Relaxed structures: R-3m SrZrN2(10-14) on Pnma Ca2Sn(100)

4 cells of SrZrN2(10-14) on 2 of Ca2Sn(100), with [04-4-1] along [001]; the film is strained by +4.2% and −3.3% in the plane and +0.3% along its normal. The learned potential PET-MAD placed the film on the substrate, for up to three pairs of terminations. DFT then relaxed up to 6 Å on each side of the interface, with the rest of the substrate held and the rest of the film rigid, and the same atoms of each slab alone.

The interface (48 Ca, 80 N, 24 Sn, 40 Sr and 40 Zr atoms), relaxed in r2SCAN+rVV10:
232
Lattice="0 9.5314 0 -10.081 0 0 0 0 60.48" pbc="T T F"
Ca -8.821 7.791 6.595
Ca -3.781 7.791 6.595
Ca -8.823 3.996 7.08
Ca -3.782 3.996 7.08
Sn -6.299 5.948 7.728
Sn -1.259 5.948 7.728
Sn -8.821 1.107 8.143
Sn -3.781 1.107 8.143
Ca -6.3 9.007 8.834
Ca -1.259 9.007 8.834
Ca -6.295 3.029 9.721
Ca -1.255 3.029 9.721
Ca -8.816 6.538 10.184
Ca -3.776 6.538 10.184
Ca -8.821 0.686 11.281
Ca -3.781 0.686 11.281
Sn -8.821 3.724 11.992
Sn -3.78 3.724 11.992
Sn -6.301 8.49 11.985
Sn -1.26 8.49 11.985
Ca -6.301 5.442 12.724
Ca -1.26 5.442 12.724
Ca -6.301 1.751 13.787
Ca -1.26 1.751 13.787
Ca -8.821 7.78 14.144
Ca -3.78 7.78 14.144
Ca -8.821 4.089 15.208
Ca -3.78 4.089 15.208
Sn -8.821 1.042 15.946
Sn -3.78 1.042 15.946
Sn -6.301 5.807 15.939
Sn -1.26 5.807 15.939
Ca -6.301 8.855 16.677
Ca -1.26 8.855 16.677
Ca -6.301 3.015 17.74
Ca -1.26 3.015 17.74
Ca -8.821 6.517 18.098
Ca -3.78 6.517 18.098
Ca -8.821 0.676 19.161
Ca -3.78 0.676 19.161
Sn -8.821 3.724 19.899
Sn -3.78 3.724 19.899
Sn -6.301 8.49 19.892
Sn -1.26 8.49 19.892
Ca -6.301 5.442 20.631
Ca -1.26 5.442 20.631
Ca -6.301 1.751 21.694
Ca -1.26 1.751 21.694
Ca -8.821 7.78 22.052
Ca -3.78 7.78 22.052
Ca -8.821 4.089 23.115
Ca -3.78 4.089 23.115
Sn -6.301 5.807 23.846
Sn -1.26 5.807 23.846
Sn -8.821 1.042 23.853
Sn -3.78 1.042 23.853
Ca -6.304 8.829 24.591
Ca -1.26 8.842 24.575
Ca -6.265 3.067 25.631
Ca -1.279 3.067 25.701
Ca -3.775 6.444 26.062
Ca -8.847 6.429 26.261
Ca -8.802 0.572 26.94
Ca -3.799 0.534 27.033
Sn -1.243 8.47 27.693
Sn -6.318 8.399 27.762
Sn -3.714 3.523 28.081
Sn -8.89 3.731 28.169
Ca -6.027 5.538 28.958
Ca -1.629 5.814 29.01
Ca -6.514 1.836 29.137
Ca -1.063 1.615 29.19
Sr -8.811 5.956 31.142
Sr -3.795 1.252 31.333
Sr -6.411 8.432 31.252
N -6.662 1.582 31.449
N -1.659 6.274 31.382
N -6.188 5.871 31.495
N -1.147 1.192 31.627
Sr -1.355 3.708 31.648
Zr -1.093 8.528 31.712
N -9.146 8.614 31.69
Zr -8.829 1.452 31.874
Zr -6.172 3.766 31.922
N -4.131 3.832 31.86
Zr -3.831 6.151 31.858
N -3.939 8.304 31.976
N -8.924 3.572 32.056
N -8.808 1.409 33.943
N -3.772 6.189 33.934
N -1.332 8.582 33.868
Sr -6.163 1.199 34.05
N -6.389 3.821 33.996
Sr -1.117 6.027 34.043
Zr -3.787 8.381 34.044
Zr -8.817 3.63 34.117
Sr -8.731 8.396 34.101
Zr -1.348 1.223 34.165
Sr -3.69 3.645 34.208
Zr -6.393 6.045 34.228
N -3.471 1.104 34.29
N -1.047 3.453 34.305
N -8.509 5.884 34.333
N -6.09 8.195 34.321
N -1.307 1.264 36.398
N -8.868 3.646 36.398
N -6.347 6.029 36.398
N -3.827 8.412 36.398
Zr -3.553 1.145 36.549
Zr -1.033 3.528 36.549
Zr -8.594 5.91 36.549
Zr -6.073 8.293 36.549
Sr -8.653 1.109 36.572
Sr -6.133 3.492 36.572
Sr -3.613 5.875 36.572
Sr -1.092 8.258 36.572
N -6.027 0.956 36.767
N -3.507 3.339 36.767
N -0.987 5.722 36.767
N -8.547 8.105 36.767
N -3.71 1.153 38.844
N -1.19 3.536 38.844
N -8.751 5.918 38.844
N -6.23 8.301 38.844
Zr -5.956 1.034 38.995
Sr -0.975 0.998 39.017
Sr -8.536 3.381 39.017
Zr -3.436 3.417 38.995
Sr -6.016 5.764 39.017
Zr -0.916 5.8 38.995
Sr -3.495 8.147 39.017
Zr -8.476 8.183 38.995
N -8.43 0.845 39.212
N -5.91 3.228 39.212
N -3.39 5.611 39.212
N -0.869 7.994 39.212
N -6.113 1.042 41.289
N -3.593 3.425 41.289
N -1.073 5.808 41.289
N -8.633 8.191 41.289
Zr -8.36 0.923 41.44
Zr -5.839 3.306 41.44
Zr -3.319 5.689 41.44
Zr -0.799 8.072 41.44
Sr -3.378 0.888 41.462
Sr -0.858 3.271 41.462
Sr -8.419 5.653 41.462
Sr -5.899 8.036 41.462
N -0.752 0.735 41.658
N -8.313 3.118 41.658
N -5.793 5.5 41.658
N -3.273 7.883 41.658
N -8.516 0.931 43.734
N -5.996 3.314 43.734
N -3.476 5.697 43.734
N -0.956 8.08 43.734
Sr -5.782 0.777 43.908
Zr -0.682 0.813 43.886
Zr -8.242 3.196 43.886
Sr -3.261 3.16 43.908
Sr -0.741 5.543 43.908
Zr -5.722 5.578 43.886
Sr -8.302 7.926 43.908
Zr -3.202 7.961 43.886
N -3.156 0.624 44.103
N -0.635 3.007 44.103
N -8.196 5.39 44.103
N -5.676 7.773 44.103
N -0.839 0.821 46.18
N -8.399 3.204 46.18
N -5.879 5.587 46.18
N -3.359 7.969 46.18
Zr -3.085 0.702 46.331
Zr -0.565 3.085 46.331
Zr -8.125 5.468 46.331
Zr -5.605 7.851 46.331
Sr -8.185 0.666 46.353
Sr -5.665 3.049 46.353
Sr -3.144 5.432 46.353
Sr -0.624 7.815 46.353
N -5.559 0.513 46.548
N -3.038 2.896 46.548
N -0.518 5.279 46.548
N -8.079 7.662 46.548
N -3.242 0.71 48.625
N -0.722 3.093 48.625
N -8.282 5.476 48.625
N -5.762 7.859 48.625
Zr -5.488 0.591 48.776
Sr -0.507 0.556 48.798
Sr -8.068 2.938 48.798
Zr -2.968 2.974 48.776
Sr -5.548 5.321 48.798
Zr -0.448 5.357 48.776
Zr -8.008 7.74 48.776
Sr -3.027 7.704 48.798
N -7.962 0.403 48.994
N -5.442 2.786 48.994
N -2.921 5.168 48.994
N -0.401 7.551 48.994
N -5.635 0.585 51.066
N -3.115 2.968 51.066
N -0.594 5.351 51.066
N -8.155 7.734 51.066
Zr -7.803 0.444 51.243
Sr -2.965 0.423 51.226
Zr -5.283 2.827 51.243
Sr -0.444 2.805 51.226
Sr -8.005 5.188 51.226
Zr -2.762 5.21 51.243
Sr -5.485 7.571 51.226
Zr -0.242 7.592 51.243
N -0.37 0.251 51.407
N -7.931 2.634 51.407
N -5.411 5.017 51.407
N -2.891 7.4 51.407
N -7.891 0.515 53.433
N -5.371 2.898 53.433
N -2.851 5.281 53.433
N -0.331 7.664 53.433
Zr -0.435 0.289 53.473
Zr -7.996 2.672 53.473
Zr -5.476 5.054 53.473
Zr -2.956 7.437 53.473
N -2.55 0.183 53.697
N -0.03 2.566 53.697
N -7.59 4.949 53.697
N -5.07 7.332 53.697
Sr -5.336 0.402 53.917
Sr -2.816 2.785 53.917
Sr -0.296 5.168 53.917
Sr -7.857 7.551 53.917

The strained slab of R-3m SrZrN2(10-14) alone (80 N, 40 Sr and 40 Zr atoms), relaxed in r2SCAN+rVV10:
160
Lattice="0 9.5314 0 -10.081 0 0 0 0 35.84" pbc="T T F"
Sr -3.822 1.271 6.692
Sr -1.301 3.653 6.691
Sr -8.863 6.037 6.691
Sr -6.341 8.419 6.692
N -6.63 1.502 6.909
N -4.11 3.886 6.909
N -1.589 6.267 6.909
N -9.15 8.651 6.909
Zr -8.732 1.38 7.13
Zr -6.212 3.764 7.13
Zr -3.691 6.146 7.13
Zr -1.172 8.53 7.13
N -1.299 1.16 7.168
N -8.859 3.542 7.167
N -6.34 5.926 7.168
N -3.817 8.308 7.167
N -8.816 1.421 9.196
N -6.295 3.804 9.196
N -3.775 6.187 9.196
N -1.255 8.57 9.196
Zr -1.341 1.234 9.344
Zr -8.902 3.617 9.343
Zr -6.382 6 9.343
Zr -3.861 8.383 9.344
Sr -6.189 1.249 9.38
Sr -3.669 3.632 9.38
Sr -1.149 6.015 9.38
Sr -8.71 8.397 9.379
N -3.519 1.085 9.528
N -0.998 3.468 9.528
N -8.559 5.851 9.528
N -6.038 8.234 9.528
N -1.31 1.257 11.641
N -8.87 3.64 11.641
N -6.35 6.023 11.641
N -3.83 8.406 11.641
Sr -8.656 1.103 11.814
Zr -3.556 1.139 11.792
Sr -6.136 3.486 11.814
Zr -1.036 3.521 11.792
Zr -8.596 5.904 11.792
Sr -3.615 5.869 11.814
Zr -6.076 8.287 11.792
Sr -1.095 8.251 11.814
N -6.03 0.95 12.009
N -3.509 3.333 12.009
N -0.989 5.716 12.009
N -8.55 8.098 12.009
N -3.713 1.147 14.086
N -1.192 3.53 14.086
N -8.753 5.912 14.086
N -6.233 8.295 14.086
Zr -5.959 1.028 14.237
Zr -3.439 3.411 14.237
Zr -0.919 5.794 14.237
Zr -8.479 8.176 14.237
Sr -0.978 0.992 14.26
Sr -8.539 3.375 14.26
Sr -6.019 5.758 14.26
Sr -3.498 8.141 14.26
N -8.433 0.839 14.455
N -5.913 3.222 14.455
N -3.392 5.605 14.455
N -0.872 7.988 14.455
N -6.116 1.036 16.532
N -3.596 3.419 16.532
N -1.075 5.802 16.532
N -8.636 8.184 16.532
Zr -8.362 0.917 16.683
Sr -3.381 0.881 16.705
Zr -5.842 3.3 16.683
Sr -0.861 3.264 16.705
Sr -8.422 5.647 16.705
Zr -3.322 5.683 16.683
Sr -5.901 8.03 16.705
Zr -0.801 8.066 16.683
N -0.755 0.729 16.9
N -8.316 3.111 16.9
N -5.796 5.494 16.9
N -3.275 7.877 16.9
N -8.519 0.925 18.977
N -5.999 3.308 18.977
N -3.479 5.691 18.977
N -0.958 8.074 18.977
Zr -0.684 0.806 19.128
Zr -8.245 3.189 19.128
Zr -5.725 5.572 19.128
Zr -3.205 7.955 19.128
Sr -5.784 0.771 19.15
Sr -3.264 3.154 19.15
Sr -0.744 5.537 19.15
Sr -8.305 7.919 19.15
N -3.158 0.618 19.346
N -0.638 3.001 19.346
N -8.199 5.384 19.346
N -5.678 7.766 19.346
N -0.841 0.815 21.422
N -8.402 3.197 21.422
N -5.882 5.58 21.422
N -3.362 7.963 21.422
Sr -8.188 0.66 21.596
Zr -3.088 0.696 21.573
Sr -5.667 3.043 21.596
Zr -0.567 3.079 21.573
Sr -3.147 5.426 21.596
Zr -8.128 5.462 21.573
Zr -5.608 7.844 21.573
Sr -0.627 7.809 21.596
N -5.561 0.507 21.791
N -3.041 2.89 21.791
N -0.521 5.273 21.791
N -8.082 7.656 21.791
N -3.244 0.704 23.868
N -0.724 3.087 23.868
N -8.285 5.47 23.868
N -5.765 7.853 23.868
Sr -0.51 0.549 24.041
Zr -5.491 0.585 24.019
Sr -8.07 2.932 24.041
Zr -2.97 2.968 24.019
Sr -5.55 5.315 24.041
Zr -0.45 5.351 24.019
Zr -8.011 7.734 24.019
Sr -3.03 7.698 24.041
N -7.965 0.397 24.236
N -5.444 2.779 24.236
N -2.924 5.162 24.236
N -0.404 7.545 24.236
N -5.638 0.579 26.309
N -3.117 2.962 26.309
N -0.597 5.345 26.309
N -8.158 7.728 26.309
Zr -7.806 0.438 26.486
Sr -2.967 0.416 26.469
Zr -5.285 2.821 26.486
Sr -0.447 2.799 26.469
Sr -8.008 5.182 26.469
Zr -2.765 5.203 26.486
Sr -5.488 7.565 26.469
Zr -0.245 7.586 26.486
N -0.373 0.245 26.649
N -7.934 2.628 26.649
N -5.413 5.011 26.649
N -2.893 7.393 26.649
Zr -0.438 0.282 28.716
N -7.894 0.509 28.676
Zr -7.999 2.665 28.716
N -5.374 2.892 28.676
Zr -5.479 5.048 28.716
N -2.854 5.275 28.676
Zr -2.958 7.431 28.716
N -0.334 7.658 28.676
N -2.553 0.177 28.94
N -0.032 2.56 28.94
N -7.593 4.943 28.94
N -5.073 7.326 28.94
Sr -5.339 0.396 29.16
Sr -2.819 2.779 29.16
Sr -0.299 5.162 29.16
Sr -7.859 7.545 29.16
